Relaxed surfaces of SiTcW8 (P4mm)

Miller indices refer to the conventional cell with roughly a = 3.1 Å, c = 15.5 Å. A slab's termination, or an adsorbate's site, needn't be the most stable one. Unless it was free, the lattice is the bulk crystal's, which may come from another functional.

A (110) slab (5 Si, 5 Tc and 40 W atoms), relaxed in r2SCAN:
50
Lattice="4.4588 0 0 0 15.444 0 0 0 23.6575" pbc="T T F"
Si 0 15.433 7.245
W 2.229 4.489 7.445
W 0 6.063 7.416
W 2.229 7.69 7.415
W 0 9.304 7.406
W 2.229 10.895 7.405
W 0 12.501 7.378
W 0 2.837 7.461
W 2.229 13.996 7.497
Tc 2.229 1.313 7.616
W 2.229 2.924 9.6
W 0 4.515 9.578
W 2.229 6.085 9.576
W 0 7.68 9.567
W 2.229 9.26 9.577
W 0 10.839 9.564
W 2.229 12.422 9.578
W 0 13.959 9.603
Tc 0 1.423 9.658
Si 2.229 15.417 9.746
Tc 2.229 1.442 11.829
W 0 2.932 11.829
W 2.229 4.532 11.829
W 0 6.099 11.829
W 2.229 7.686 11.829
W 0 9.271 11.829
W 2.229 10.824 11.829
W 0 12.416 11.829
W 2.229 13.937 11.829
Si 0 15.393 11.829
Si 2.229 15.417 13.911
Tc 0 1.423 13.999
W 2.229 2.924 14.058
W 0 4.515 14.079
W 2.229 6.085 14.082
W 0 7.68 14.09
W 2.229 9.26 14.08
W 0 10.839 14.094
W 2.229 12.422 14.08
W 0 13.959 14.055
Tc 2.229 1.313 16.042
W 0 2.837 16.197
W 2.229 4.489 16.212
W 0 6.063 16.241
W 2.229 7.69 16.243
W 2.229 13.996 16.16
W 0 9.304 16.252
W 2.229 10.895 16.252
W 0 12.501 16.28
Si 0 15.433 16.413

A (110) slab with SiTcW6 beyond the crystal's formula (10 Si, 10 Tc and 78 W atoms), relaxed in r2SCAN:
98
Lattice="4.4588 0 0 0 30.888 0 0 0 23.6575" pbc="T T F"
Si 0 15.424 7.227
Si 0 0.172 7.387
W 2.229 4.505 7.446
W 0 6.08 7.418
W 2.229 7.697 7.404
W 0 9.317 7.405
W 2.229 10.899 7.403
W 0 12.507 7.371
W 2.229 19.922 7.438
W 0 21.455 7.425
W 2.229 23.1 7.407
W 0 24.627 7.428
W 0 2.91 7.469
W 2.229 13.996 7.486
W 0 18.256 7.465
W 2.229 26.241 7.474
W 0 27.759 7.482
Tc 2.229 16.754 7.612
Tc 2.229 1.347 7.675
W 0 29.422 9.546
W 2.229 2.944 9.61
W 0 4.534 9.588
W 2.229 6.101 9.575
W 0 7.696 9.563
W 2.229 9.269 9.574
W 0 10.848 9.563
W 2.229 12.429 9.573
W 0 13.955 9.597
W 2.229 18.363 9.604
W 0 19.943 9.583
W 2.229 21.523 9.582
W 0 23.105 9.575
W 2.229 24.709 9.58
W 0 26.283 9.574
W 2.229 27.909 9.551
Si 2.229 0.001 9.724
Tc 0 1.425 9.676
Si 2.229 15.409 9.737
Tc 0 16.853 9.662
Tc 2.229 1.43 11.829
W 0 2.959 11.829
W 2.229 4.555 11.829
W 0 6.126 11.829
W 2.229 7.704 11.829
W 0 9.284 11.829
W 2.229 10.835 11.829
W 0 12.425 11.829
W 2.229 13.939 11.829
Si 0 15.387 11.829
Tc 2.229 16.877 11.829
W 0 18.356 11.829
W 2.229 19.965 11.829
W 0 21.518 11.829
W 2.229 23.124 11.829
W 0 24.71 11.829
W 2.229 26.319 11.829
W 0 27.904 11.829
W 2.229 29.395 11.829
Si 0 30.85 11.829
Si 2.229 0.001 13.934
Si 2.229 15.409 13.92
Tc 0 1.425 13.982
W 2.229 2.944 14.048
Tc 0 16.853 13.996
W 0 4.534 14.07
W 2.229 6.101 14.083
W 0 7.696 14.094
W 2.229 9.269 14.083
W 0 10.848 14.095
W 2.229 12.429 14.084
W 0 13.955 14.061
W 2.229 18.363 14.053
W 0 19.943 14.074
W 2.229 21.523 14.076
W 0 23.105 14.083
W 2.229 24.709 14.078
W 0 26.283 14.084
W 2.229 27.909 14.106
W 0 29.422 14.111
Tc 2.229 1.347 15.982
Tc 2.229 16.754 16.045
W 0 2.91 16.189
W 2.229 4.505 16.211
W 0 6.08 16.24
W 2.229 13.996 16.172
W 0 18.256 16.193
W 2.229 19.922 16.22
W 0 21.455 16.233
W 0 24.627 16.229
W 2.229 26.241 16.183
W 0 27.759 16.175
Si 0 0.172 16.27
W 2.229 7.697 16.254
W 0 9.317 16.253
W 2.229 10.899 16.254
W 0 12.507 16.286
W 2.229 23.1 16.251
Si 0 15.424 16.43

A (110) slab with Si2W18 beyond the crystal's formula (10 Si, 8 Tc and 82 W atoms), relaxed in r2SCAN:
100
Lattice="8.9175 0 0 0 15.444 0 0 0 23.6575" pbc="T T F"
Si 4.473 15.427 7.228
Si 8.903 15.427 7.228
W 4.485 2.847 7.446
W 8.891 2.847 7.446
W 2.229 4.458 7.432
W 6.688 4.501 7.447
W 0.007 6.055 7.412
W 4.452 6.055 7.412
W 2.229 7.683 7.415
W 6.688 7.684 7.418
W 0 9.297 7.404
W 4.458 9.297 7.404
W 2.229 10.896 7.411
W 6.688 10.885 7.407
W 4.463 12.493 7.378
W 8.913 12.493 7.378
W 2.229 1.36 7.533
W 2.229 14.007 7.501
W 6.688 13.989 7.488
Tc 6.688 1.313 7.624
W 2.229 2.921 9.604
W 6.688 2.932 9.608
W 0 4.52 9.579
W 4.459 4.52 9.579
W 2.229 6.088 9.576
W 6.688 6.093 9.574
W 0.001 7.681 9.568
W 4.458 7.681 9.568
W 2.229 9.26 9.576
W 6.688 9.263 9.577
W 0 10.838 9.565
W 4.459 10.838 9.565
W 2.229 12.418 9.58
W 6.688 12.428 9.579
W 0.005 13.957 9.598
W 4.453 13.957 9.598
Tc 4.468 1.425 9.661
Tc 8.908 1.425 9.661
Si 2.229 15.414 9.741
Si 6.688 15.413 9.744
Tc 2.229 1.439 11.829
Tc 6.688 1.436 11.829
W 0 2.934 11.829
W 4.459 2.934 11.829
W 2.229 4.537 11.829
W 6.688 4.535 11.829
W 4.461 6.099 11.829
W 8.916 6.099 11.829
W 2.229 7.684 11.829
W 6.688 7.687 11.829
W 0 9.27 11.829
W 4.459 9.27 11.829
W 2.229 10.823 11.829
W 6.688 10.823 11.829
W 0 12.418 11.829
W 4.458 12.418 11.829
W 2.229 13.936 11.829
W 6.688 13.932 11.829
Si 4.463 15.395 11.829
Si 8.914 15.395 11.829
Si 2.229 15.414 13.916
Si 6.688 15.413 13.913
Tc 4.468 1.425 13.996
Tc 8.908 1.425 13.996
W 6.688 2.932 14.05
W 2.229 2.921 14.053
W 0 4.52 14.079
W 4.459 4.52 14.079
W 2.229 6.088 14.082
W 6.688 6.093 14.084
W 0.001 7.681 14.09
W 4.458 7.681 14.09
W 2.229 9.26 14.082
W 6.688 9.263 14.081
W 0 10.838 14.093
W 4.459 10.838 14.093
W 2.229 12.418 14.078
W 6.688 12.428 14.079
W 0.005 13.957 14.059
W 4.453 13.957 14.059
Tc 6.688 1.313 16.034
W 2.229 1.36 16.125
W 4.485 2.847 16.211
W 8.891 2.847 16.211
W 2.229 4.458 16.226
W 6.688 4.501 16.211
W 0.007 6.055 16.246
W 4.452 6.055 16.246
W 2.229 7.683 16.242
W 6.688 7.684 16.239
W 2.229 10.896 16.246
W 2.229 14.007 16.156
W 6.688 13.989 16.169
W 0 9.297 16.253
W 4.458 9.297 16.253
W 6.688 10.885 16.25
W 4.463 12.493 16.28
W 8.913 12.493 16.28
Si 4.473 15.427 16.43
Si 8.903 15.427 16.43

A (110) slab with Si2 beyond the crystal's formula (12 Si, 10 Tc and 80 W atoms), relaxed in r2SCAN:
102
Lattice="4.4588 0 0 0 30.888 0 0 0 28.1163" pbc="T T F"
Si 0 0.056 7.844
Si 2.229 15.428 9.452
W 2.229 6.1 9.648
W 0 7.726 9.636
W 2.229 9.327 9.631
W 0 10.912 9.632
W 2.229 12.512 9.599
W 2.229 21.478 9.645
W 0 23.089 9.643
W 2.229 24.689 9.639
W 0 26.25 9.647
W 2.229 27.824 9.619
Si 2.229 30.842 9.602
W 2.229 2.935 9.712
W 0 4.553 9.692
W 0 14.002 9.713
W 2.229 18.264 9.682
W 0 19.911 9.672
W 0 29.299 9.654
Tc 0 1.504 9.752
Tc 0 16.748 9.836
W 2.229 4.544 11.824
W 0 6.125 11.809
W 2.229 7.705 11.795
W 0 9.287 11.804
W 2.229 10.857 11.793
W 0 12.44 11.803
W 2.229 13.965 11.827
W 0 18.352 11.827
W 2.229 19.938 11.807
W 0 21.502 11.807
W 2.229 23.097 11.799
W 0 24.671 11.81
W 2.229 26.255 11.802
W 0 27.831 11.833
W 2.229 29.384 11.801
Si 0 30.849 11.802
Tc 2.229 1.426 11.871
W 0 2.962 11.877
Tc 2.229 16.857 11.884
Si 0 15.413 11.967
Tc 0 1.409 14.058
W 2.229 2.933 14.058
W 0 4.547 14.058
W 2.229 6.132 14.058
W 0 7.708 14.058
W 2.229 9.297 14.058
W 0 10.842 14.058
W 2.229 12.432 14.058
W 0 13.942 14.058
Si 2.229 15.391 14.058
Tc 0 16.877 14.058
W 2.229 18.359 14.058
W 0 19.957 14.058
W 2.229 21.52 14.058
W 0 23.111 14.058
W 2.229 24.695 14.058
W 0 26.269 14.058
W 2.229 27.883 14.058
W 0 29.428 14.058
Si 2.229 30.843 14.058
Si 0 15.413 16.149
Tc 2.229 1.426 16.246
W 0 2.962 16.24
Tc 2.229 16.857 16.232
W 2.229 4.544 16.292
W 0 6.125 16.307
W 2.229 7.705 16.321
W 0 9.287 16.312
W 2.229 10.857 16.323
W 0 12.44 16.313
W 2.229 13.965 16.29
W 0 18.352 16.289
W 2.229 19.938 16.309
W 0 21.502 16.309
W 2.229 23.097 16.317
W 0 24.671 16.306
W 2.229 26.255 16.314
W 0 27.831 16.283
W 2.229 29.384 16.316
Si 0 30.849 16.314
Tc 0 16.748 18.281
Tc 0 1.504 18.364
W 2.229 2.935 18.404
W 0 4.553 18.424
W 0 14.002 18.404
W 2.229 18.264 18.434
W 0 19.911 18.445
W 2.229 6.1 18.469
W 0 7.726 18.48
W 2.229 9.327 18.485
W 0 10.912 18.485
W 2.229 12.512 18.517
W 2.229 21.478 18.471
W 0 23.089 18.473
W 2.229 24.689 18.477
W 0 26.25 18.47
W 2.229 27.824 18.498
W 0 29.299 18.462
Si 2.229 30.842 18.514
Si 2.229 15.428 18.665
Si 0 0.056 20.273

A (110) slab with Si18Tc2 beyond the crystal's formula (21 Si, 5 Tc and 24 W atoms), relaxed in r2SCAN:
50
Lattice="4.4588 0 0 0 15.444 0 0 0 23.6575" pbc="T T F"
Si 2.229 4.509 7.508
Si 0 6.076 7.533
Si 2.229 7.687 7.521
Si 0 9.255 7.523
Si 2.229 10.829 7.519
Si 0 12.454 7.489
Si 0 0.111 7.617
Si 2.229 14.128 7.591
Tc 2.229 1.207 7.689
Si 0 2.672 7.694
W 2.229 2.944 9.626
W 0 4.498 9.574
W 2.229 6.092 9.604
W 0 7.683 9.596
W 2.229 9.283 9.599
W 0 10.85 9.577
W 2.229 12.461 9.569
W 0 13.965 9.619
Si 2.229 0.026 9.786
Tc 0 1.366 9.771
Tc 2.229 1.453 11.829
W 0 3.006 11.829
W 2.229 4.551 11.829
W 0 6.111 11.829
W 2.229 7.686 11.829
W 0 9.267 11.829
W 2.229 10.842 11.829
W 0 12.416 11.829
W 2.229 13.937 11.829
Si 0 15.368 11.829
Si 2.229 0.026 13.871
Tc 0 1.366 13.887
W 2.229 2.944 14.031
W 0 13.965 14.038
W 0 4.498 14.084
W 2.229 6.092 14.054
W 0 7.683 14.062
W 2.229 9.283 14.058
W 0 10.85 14.081
W 2.229 12.461 14.088
Si 0 0.111 16.041
Tc 2.229 1.207 15.969
Si 0 2.672 15.963
Si 2.229 4.509 16.15
Si 0 6.076 16.124
Si 2.229 7.687 16.137
Si 0 9.255 16.135
Si 2.229 10.829 16.139
Si 2.229 14.128 16.067
Si 0 12.454 16.168

A (110) slab with Si3TcW4 beyond the crystal's formula (12 Si, 10 Tc and 76 W atoms), relaxed in r2SCAN:
98
Lattice="4.4588 0 0 0 30.888 0 0 0 28.1163" pbc="T T F"
Si 2.229 15.453 9.456
W 2.229 6.133 9.647
W 0 7.735 9.624
W 2.229 9.356 9.629
W 0 10.928 9.629
W 2.229 12.532 9.597
W 2.229 21.476 9.643
W 2.229 2.973 9.721
W 0 4.556 9.672
W 0 14.019 9.701
W 2.229 18.286 9.683
W 0 19.915 9.667
W 0 23.052 9.664
W 2.229 24.645 9.696
W 0 26.179 9.748
Si 2.229 0.174 9.78
Tc 0 16.76 9.841
Tc 0 1.326 9.881
Si 0 29.537 9.863
W 0 2.99 11.835
W 2.229 4.578 11.816
W 0 6.145 11.801
W 2.229 7.734 11.79
W 0 9.308 11.801
W 2.229 10.881 11.792
W 0 12.463 11.799
W 2.229 13.984 11.823
W 0 18.366 11.831
W 2.229 19.956 11.812
W 0 21.519 11.812
W 2.229 23.124 11.805
W 0 24.71 11.81
W 2.229 26.309 11.79
W 0 27.906 11.786
W 2.229 29.466 11.838
Tc 2.229 1.483 11.91
Tc 2.229 16.874 11.884
Si 0 0.049 11.984
Si 0 15.424 11.961
Tc 0 1.477 14.058
W 2.229 3.008 14.058
W 0 4.596 14.058
W 2.229 6.169 14.058
W 0 7.741 14.058
W 2.229 9.324 14.058
W 0 10.868 14.058
W 2.229 12.457 14.058
W 0 13.965 14.058
Si 2.229 15.412 14.058
Tc 0 16.888 14.058
W 2.229 18.367 14.058
W 0 19.961 14.058
W 2.229 21.533 14.058
W 0 23.128 14.058
W 2.229 24.727 14.058
W 0 26.303 14.058
W 2.229 27.864 14.058
W 0 29.423 14.058
Si 2.229 30.834 14.058
Si 0 0.049 16.132
Tc 2.229 1.483 16.206
Si 0 15.424 16.156
Tc 2.229 16.874 16.232
W 0 2.99 16.282
W 2.229 4.578 16.3
W 0 6.145 16.315
W 2.229 7.734 16.327
W 0 9.308 16.315
W 2.229 10.881 16.324
W 0 12.463 16.317
W 2.229 13.984 16.293
W 0 18.366 16.285
W 2.229 19.956 16.304
W 0 21.519 16.304
W 2.229 23.124 16.312
W 0 24.71 16.306
W 2.229 26.309 16.326
W 0 27.906 16.33
W 2.229 29.466 16.279
Tc 0 1.326 18.235
Si 2.229 0.174 18.337
Tc 0 16.76 18.276
Si 0 29.537 18.253
W 2.229 2.973 18.395
W 0 4.556 18.444
W 0 14.019 18.415
W 2.229 18.286 18.434
W 0 19.915 18.449
W 2.229 24.645 18.42
W 0 26.179 18.368
W 2.229 6.133 18.47
W 0 7.735 18.492
W 2.229 9.356 18.488
W 0 10.928 18.488
W 2.229 12.532 18.519
W 2.229 21.476 18.473
W 0 23.052 18.453
Si 2.229 15.453 18.661

A (110) slab with Si2Tc18 beyond the crystal's formula (5 Si, 21 Tc and 24 W atoms), relaxed in r2SCAN:
50
Lattice="4.4588 0 0 0 15.444 0 0 0 23.6575" pbc="T T F"
Si 0 0.076 7.334
Tc 0 2.983 7.523
Tc 2.229 4.437 7.531
Tc 0 6.198 7.501
Tc 2.229 7.529 7.489
Tc 0 9.376 7.494
Tc 2.229 10.669 7.489
Tc 0 12.654 7.502
Tc 2.229 1.281 7.65
Tc 2.229 13.951 7.569
W 2.229 12.41 9.548
W 2.229 2.912 9.582
W 0 4.508 9.563
W 2.229 6.083 9.572
W 0 7.671 9.564
W 2.229 9.256 9.563
W 0 10.833 9.553
W 0 13.96 9.62
Tc 0 1.4 9.66
Si 2.229 15.411 9.719
Tc 2.229 1.432 11.829
W 0 2.932 11.829
W 2.229 4.516 11.829
W 0 6.088 11.829
W 2.229 7.674 11.829
W 0 9.276 11.829
W 2.229 10.825 11.829
W 0 12.43 11.829
W 2.229 13.938 11.829
Si 0 15.439 11.829
Si 2.229 15.411 13.938
Tc 0 1.4 13.998
W 0 13.96 14.038
W 2.229 2.912 14.075
W 0 4.508 14.095
W 2.229 6.083 14.086
W 0 7.671 14.094
W 2.229 9.256 14.095
W 0 10.833 14.104
W 2.229 12.41 14.109
Tc 2.229 1.281 16.008
Tc 0 2.983 16.134
Tc 2.229 4.437 16.127
Tc 2.229 13.951 16.089
Tc 0 6.198 16.156
Tc 2.229 7.529 16.169
Tc 0 9.376 16.164
Tc 2.229 10.669 16.168
Tc 0 12.654 16.155
Si 0 0.076 16.323

A (110) slab with Si4W16 beyond the crystal's formula (12 Si, 8 Tc and 80 W atoms), relaxed in r2SCAN:
100
Lattice="8.9175 0 0 0 15.444 0 0 0 23.6575" pbc="T T F"
Si 2.229 1.555 7.296
Si 4.514 15.387 7.281
Si 8.862 15.387 7.281
W 2.229 4.396 7.423
W 6.688 4.48 7.437
W 0 6.067 7.414
W 4.459 6.067 7.414
W 2.229 7.655 7.409
W 6.688 7.661 7.411
W 0.001 9.3 7.408
W 4.458 9.3 7.408
W 2.229 10.879 7.412
W 6.688 10.867 7.393
W 0.011 12.494 7.382
W 4.448 12.494 7.382
W 6.688 13.934 7.439
W 4.52 2.846 7.5
W 8.856 2.846 7.5
W 2.229 14.134 7.527
Tc 6.688 1.268 7.666
W 2.229 2.882 9.606
W 6.688 2.963 9.631
W 0.002 4.512 9.577
W 4.457 4.512 9.577
W 2.229 6.076 9.568
W 6.688 6.099 9.571
W 0.003 7.679 9.568
W 4.456 7.679 9.568
W 2.229 9.269 9.568
W 6.688 9.271 9.574
W 0 10.848 9.564
W 4.459 10.848 9.564
W 2.229 12.43 9.566
W 6.688 12.442 9.568
W 0.024 13.987 9.597
W 4.435 13.987 9.597
Tc 4.512 1.4 9.705
Tc 8.864 1.4 9.705
Si 2.229 15.44 9.697
Si 6.688 15.378 9.73
Tc 2.229 1.4 11.829
Tc 6.688 1.417 11.829
W 4.467 2.944 11.829
W 8.909 2.944 11.829
W 2.229 4.512 11.829
W 6.688 4.546 11.829
W 0.006 6.102 11.829
W 4.453 6.102 11.829
W 2.229 7.671 11.829
W 6.688 7.687 11.829
W 0.003 9.276 11.829
W 4.456 9.276 11.829
W 2.229 10.818 11.829
W 6.688 10.824 11.829
W 0.004 12.428 11.829
W 4.454 12.428 11.829
W 2.229 13.933 11.829
W 6.688 13.919 11.829
Si 0.024 15.385 11.829
Si 4.435 15.385 11.829
Si 6.688 15.378 13.927
Tc 4.512 1.4 13.953
Tc 8.864 1.4 13.953
W 6.688 2.963 14.027
Si 2.229 15.44 13.96
W 2.229 2.882 14.052
W 0.002 4.512 14.08
W 4.457 4.512 14.08
W 2.229 6.076 14.089
W 6.688 6.099 14.087
W 0.003 7.679 14.09
W 4.456 7.679 14.09
W 2.229 9.269 14.09
W 6.688 9.271 14.083
W 0 10.848 14.093
W 4.459 10.848 14.093
W 2.229 12.43 14.091
W 6.688 12.442 14.089
W 0.024 13.987 14.061
W 4.435 13.987 14.061
Tc 6.688 1.268 15.992
W 2.229 14.134 16.131
W 4.52 2.846 16.158
W 8.856 2.846 16.158
W 2.229 4.396 16.235
W 6.688 4.48 16.221
W 0 6.067 16.243
W 4.459 6.067 16.243
W 2.229 7.655 16.248
W 6.688 7.661 16.247
W 0.001 9.3 16.25
W 4.458 9.3 16.25
W 2.229 10.879 16.246
W 6.688 13.934 16.218
W 6.688 10.867 16.265
W 0.011 12.494 16.276
W 4.448 12.494 16.276
Si 2.229 1.555 16.362
Si 4.514 15.387 16.376
Si 8.862 15.387 16.376

A (110) slab with Si2Tc2W2 beyond the crystal's formula (12 Si, 12 Tc and 82 W atoms), relaxed in r2SCAN:
106
Lattice="4.4588 0 0 0 30.888 0 0 0 28.1163" pbc="T T F"
Si 0 0.068 7.482
W 0 2.624 7.662
Tc 2.229 1.213 7.859
Si 2.229 15.443 9.45
W 2.229 2.99 9.602
W 0 4.545 9.593
W 2.229 6.122 9.634
W 0 7.718 9.643
W 2.229 9.345 9.632
W 0 10.921 9.633
W 2.229 12.523 9.598
W 2.229 21.485 9.646
W 0 23.099 9.639
W 2.229 24.707 9.633
W 0 26.283 9.636
W 2.229 27.859 9.615
W 0 29.36 9.571
W 0 14.011 9.706
W 2.229 18.272 9.68
W 0 19.918 9.668
Tc 0 1.399 9.766
Tc 0 16.758 9.832
Si 2.229 30.861 9.865
W 0 2.994 11.847
W 2.229 4.59 11.821
W 0 6.153 11.821
W 2.229 7.736 11.797
W 0 9.312 11.803
W 2.229 10.877 11.793
W 0 12.46 11.804
W 2.229 13.979 11.825
W 0 18.36 11.825
W 2.229 19.943 11.807
W 0 21.51 11.806
W 2.229 23.096 11.796
W 0 24.672 11.805
W 2.229 26.243 11.792
W 0 27.843 11.812
W 2.229 29.324 11.838
Tc 2.229 1.432 11.909
Tc 2.229 16.865 11.879
Si 0 30.814 11.899
Si 0 15.425 11.965
Tc 0 1.438 14.058
W 2.229 2.963 14.058
W 0 4.568 14.058
W 2.229 6.132 14.058
W 0 7.715 14.058
W 2.229 9.303 14.058
W 0 10.851 14.058
W 2.229 12.446 14.058
W 0 13.955 14.058
Si 2.229 15.399 14.058
Tc 0 16.886 14.058
W 2.229 18.363 14.058
W 0 19.961 14.058
W 2.229 21.524 14.058
W 0 23.114 14.058
W 2.229 24.693 14.058
W 0 26.261 14.058
W 2.229 27.85 14.058
W 0 29.394 14.058
Si 2.229 30.87 14.058
Tc 2.229 1.432 16.207
Si 0 15.425 16.151
Tc 2.229 16.865 16.237
Si 0 30.814 16.217
W 0 2.994 16.269
W 2.229 4.59 16.295
W 0 6.153 16.295
W 2.229 7.736 16.32
W 0 9.312 16.314
W 2.229 10.877 16.323
W 0 12.46 16.313
W 2.229 13.979 16.291
W 0 18.36 16.291
W 2.229 19.943 16.309
W 0 21.51 16.31
W 2.229 23.096 16.32
W 0 24.672 16.311
W 2.229 26.243 16.324
W 0 27.843 16.305
W 2.229 29.324 16.278
Tc 0 16.758 18.284
Si 2.229 30.861 18.252
Tc 0 1.399 18.351
W 0 14.011 18.41
W 2.229 18.272 18.437
W 0 19.918 18.448
W 2.229 2.99 18.515
W 0 4.545 18.523
W 2.229 6.122 18.482
W 0 7.718 18.473
W 2.229 9.345 18.484
W 0 10.921 18.484
W 2.229 12.523 18.518
W 2.229 21.485 18.471
W 0 23.099 18.477
W 2.229 24.707 18.483
W 0 26.283 18.481
W 2.229 27.859 18.501
W 0 29.36 18.546
Si 2.229 15.443 18.666
Tc 2.229 1.213 20.257
W 0 2.624 20.454
Si 0 0.068 20.634

A (110) slab with Tc2W18 beyond the crystal's formula (8 Si, 10 Tc and 82 W atoms), relaxed in r2SCAN:
100
Lattice="4.4588 0 0 0 30.888 0 0 0 23.6575" pbc="T T F"
Si 0 15.426 7.213
W 2.229 4.586 7.439
W 0 6.153 7.416
W 2.229 7.742 7.394
W 0 9.353 7.396
W 2.229 10.919 7.392
W 0 12.52 7.362
W 0 18.253 7.448
W 2.229 19.895 7.437
W 0 21.448 7.415
W 2.229 23.078 7.401
W 0 24.638 7.412
W 2.229 26.221 7.391
W 0 27.764 7.391
W 2.229 29.313 7.41
W 0 3.011 7.463
W 2.229 14.003 7.472
W 0 30.835 7.505
Tc 2.229 1.471 7.573
Tc 2.229 16.747 7.599
W 2.229 2.972 9.614
W 0 4.576 9.595
W 2.229 6.14 9.583
W 0 7.73 9.568
W 2.229 9.304 9.574
W 0 10.871 9.561
W 2.229 12.451 9.569
W 0 13.97 9.593
W 2.229 18.345 9.597
W 0 19.923 9.579
W 2.229 21.492 9.577
W 0 23.071 9.574
W 2.229 24.66 9.584
W 0 26.226 9.574
W 2.229 27.821 9.578
W 0 29.353 9.592
Si 2.229 30.852 9.573
Tc 0 1.478 9.675
Si 2.229 15.412 9.727
Tc 0 16.849 9.651
Tc 2.229 1.444 11.829
W 0 2.995 11.829
W 2.229 4.584 11.829
W 0 6.159 11.829
W 2.229 7.734 11.829
W 0 9.315 11.829
W 2.229 10.858 11.829
W 0 12.445 11.829
W 2.229 13.949 11.829
Si 0 15.391 11.829
Tc 2.229 16.867 11.829
W 0 18.347 11.829
W 2.229 19.944 11.829
W 0 21.504 11.829
W 2.229 23.093 11.829
W 0 24.673 11.829
W 2.229 26.245 11.829
W 0 27.844 11.829
W 2.229 29.43 11.829
Si 0 30.88 11.829
Si 2.229 15.412 13.931
Tc 0 1.478 13.983
W 2.229 2.972 14.043
Tc 0 16.849 14.007
W 0 4.576 14.063
W 2.229 6.14 14.075
W 0 7.73 14.089
W 2.229 9.304 14.083
W 0 10.871 14.097
W 2.229 12.451 14.088
W 0 13.97 14.065
W 2.229 18.345 14.061
W 0 19.923 14.078
W 2.229 21.492 14.081
W 0 23.071 14.084
W 2.229 24.66 14.073
W 0 26.226 14.084
W 2.229 27.821 14.08
W 0 29.353 14.065
Si 2.229 30.852 14.084
Tc 2.229 1.471 16.085
Tc 2.229 16.747 16.059
W 0 3.011 16.194
W 2.229 4.586 16.219
W 0 6.153 16.242
W 2.229 14.003 16.186
W 0 18.253 16.209
W 2.229 19.895 16.22
W 0 21.448 16.242
W 0 24.638 16.245
W 2.229 29.313 16.248
W 0 30.835 16.153
W 2.229 7.742 16.264
W 0 9.353 16.261
W 2.229 10.919 16.266
W 0 12.52 16.296
W 2.229 23.078 16.257
W 2.229 26.221 16.266
W 0 27.764 16.266
Si 0 15.426 16.444

A (110) slab with Tc4W16 beyond the crystal's formula (8 Si, 12 Tc and 80 W atoms), relaxed in r2SCAN:
100
Lattice="4.4588 0 0 0 30.888 0 0 0 23.6575" pbc="T T F"
Si 0 15.425 7.219
W 2.229 4.554 7.442
W 0 6.125 7.415
W 2.229 7.727 7.396
W 0 9.335 7.4
W 2.229 10.906 7.395
W 0 12.512 7.367
W 2.229 19.912 7.442
W 0 21.461 7.418
W 2.229 23.099 7.408
W 0 24.651 7.413
W 2.229 26.265 7.39
W 0 27.777 7.39
W 2.229 29.354 7.392
W 0 2.959 7.474
W 2.229 13.998 7.48
W 0 18.257 7.453
Tc 0 30.778 7.481
Tc 2.229 1.454 7.588
Tc 2.229 16.753 7.604
Si 2.229 -0.002 9.611
W 2.229 2.959 9.608
W 0 4.553 9.594
W 2.229 6.124 9.58
W 0 7.712 9.568
W 2.229 9.291 9.575
W 0 10.86 9.563
W 2.229 12.443 9.572
W 0 13.966 9.595
W 2.229 18.353 9.598
W 0 19.934 9.581
W 2.229 21.507 9.578
W 0 23.089 9.575
W 2.229 24.682 9.584
W 0 26.247 9.575
W 2.229 27.856 9.566
W 0 29.378 9.555
Tc 0 1.452 9.685
Si 2.229 15.413 9.731
Tc 0 16.854 9.654
Tc 2.229 1.439 11.829
W 0 2.978 11.829
W 2.229 4.573 11.829
W 0 6.146 11.829
W 2.229 7.72 11.829
W 0 9.301 11.829
W 2.229 10.847 11.829
W 0 12.437 11.829
W 2.229 13.945 11.829
Si 0 15.391 11.829
Tc 2.229 16.872 11.829
W 0 18.355 11.829
W 2.229 19.957 11.829
W 0 21.519 11.829
W 2.229 23.111 11.829
W 0 24.695 11.829
W 2.229 26.267 11.829
W 0 27.878 11.829
W 2.229 29.426 11.829
Si 0 30.863 11.829
Si 2.229 15.413 13.926
Si 2.229 -0.002 14.046
Tc 0 1.452 13.972
W 2.229 2.959 14.05
Tc 0 16.854 14.004
W 0 4.553 14.063
W 2.229 6.124 14.078
W 0 7.712 14.09
W 2.229 9.291 14.083
W 0 10.86 14.095
W 2.229 12.443 14.086
W 0 13.966 14.063
W 2.229 18.353 14.059
W 0 19.934 14.076
W 2.229 21.507 14.079
W 0 23.089 14.082
W 2.229 24.682 14.074
W 0 26.247 14.082
W 2.229 27.856 14.092
W 0 29.378 14.103
Tc 2.229 1.454 16.069
Tc 2.229 16.753 16.053
W 0 2.959 16.184
W 2.229 4.554 16.216
W 0 6.125 16.242
W 2.229 13.998 16.178
W 0 18.257 16.204
W 2.229 19.912 16.216
W 0 21.461 16.24
W 2.229 23.099 16.249
W 0 24.651 16.245
Tc 0 30.778 16.177
W 2.229 7.727 16.261
W 0 9.335 16.257
W 2.229 10.906 16.262
W 0 12.512 16.291
W 2.229 26.265 16.267
W 0 27.777 16.268
W 2.229 29.354 16.266
Si 0 15.425 16.438
